Relaxed crystal structures

CoNbI6 (R3), relaxed in r2SCAN+U+rVV10:
{"group": "R3", "cell": {"a": 7.039, "c": 19.848}, "sites": [["Co", "3a", 0, 0, 0.3333], ["Nb", "3a", 0, 0, 0.6658], ["I", "9b", 0.3467, 0.0016, 0.0801], ["I", "9b", 0.6539, -0.0001, 0.9188]]}

CoNbI6 (Pc), relaxed in r2SCAN+U+rVV10:
{"group": "Pc", "cell": {"a": 7.129, "b": 6.795, "c": 14.279, "beta": 119.87}, "sites": [["Nb", "2a", 0, 0.7192, 0], ["Co", "2a", 0.0042, 0.15, 0.1768], ["I", "2a", 0.3207, 0.9892, 0.1642], ["I", "2a", 0.6851, 0.9955, 0.0059], ["I", "2a", 0.0041, 0.9867, 0.8477], ["I", "2a", -0.0024, 0.5306, 0.1784], ["I", "2a", 0.3303, 0.509, 0.0178], ["I", "2a", 0.6633, 0.5175, 0.8516]]}

CoRuI5 (C2/m), relaxed in r2SCAN+U+rVV10:
{"group": "C2/m", "cell": {"a": 6.905, "b": 20.013, "c": 6.489, "beta": 90.35}, "sites": [["Co", "4g", 0, 0.1983, 0], ["Ru", "4g", 0, 0.4022, 0], ["I", "4i", 0.3551, 0, 0.228], ["I", "8j", 0.8242, 0.1024, 0.2359], ["I", "8j", 0.3414, 0.1963, 0.2341]]}

CoMoI6 (P1), relaxed in r2SCAN+U+rVV10:
{"group": "P1", "cell": {"a": 6.991, "b": 7.037, "c": 7.553, "alpha": 90.31, "beta": 117.13, "gamma": 119.76}, "sites": [["Co", "1a", 0, 0, 0], ["Mo", "1a", 0.333, 0.6642, 0.0016], ["I", "1a", 0.1541, 0.2476, 0.7514], ["I", "1a", 0.1719, 0.41, 0.2487], ["I", "1a", 0.4856, 0.0729, 0.2471], ["I", "1a", 0.5043, 0.9059, 0.7533], ["I", "1a", 0.8327, 0.7539, 0.2453], ["I", "1a", 0.8453, 0.5951, 0.7554]]}

Co2TiI7 (C2/m), relaxed in r2SCAN+U+rVV10:
{"group": "C2/m", "cell": {"a": 6.986, "b": 28.556, "c": 6.687, "beta": 89.98}, "sites": [["Co", "4g", 0, 0.1424, 0], ["Co", "4g", 0, 0.2853, 0], ["Ti", "4g", 0, 0.4299, 0], ["I", "4i", 0.3447, 0, 0.245], ["I", "8j", 0.8266, 0.0744, 0.237], ["I", "8j", 0.3319, 0.1439, 0.2383], ["I", "8j", 0.8325, 0.2145, 0.2325]]}

CoTcI6 (R3), relaxed in r2SCAN+U+rVV10:
{"group": "R3", "cell": {"a": 6.968, "c": 19.696}, "sites": [["Co", "3a", 0, 0, 0.3333], ["Tc", "3a", 0, 0, 0.6658], ["I", "9b", 0.3506, 0.0085, 0.0789], ["I", "9b", 0.6535, 0.0056, 0.9197]]}

CoMoI5 (C2/m), relaxed in r2SCAN+U+rVV10:
{"group": "C2/m", "cell": {"a": 6.978, "b": 20.362, "c": 6.754, "beta": 89.72}, "sites": [["Co", "4g", 0, 0.1963, 0], ["Mo", "4g", 0, 0.4003, 0], ["I", "4i", 0.3403, 0, 0.24], ["I", "8j", 0.8301, 0.1044, 0.2403], ["I", "8j", 0.3334, 0.2005, 0.2368]]}

CoVI5 (P-1), relaxed in r2SCAN+U+rVV10:
{"group": "P-1", "cell": {"a": 6.666, "b": 6.975, "c": 10.643, "alpha": 108.62, "beta": 90.28, "gamma": 90.4}, "sites": [["Co", "2i", 0.0005, 0.1973, 0.3961], ["V", "2i", 0.0005, 0.3945, 0.805], ["I", "2i", 0.2324, 0.7237, 0.7948], ["I", "2i", 0.2342, 0.5336, 0.3973], ["I", "2i", 0.236, 0.1348, 0.6023], ["I", "2i", 0.2401, 0.3473, 0.9983], ["I", "2i", 0.2399, 0.9274, 0.2083]]}
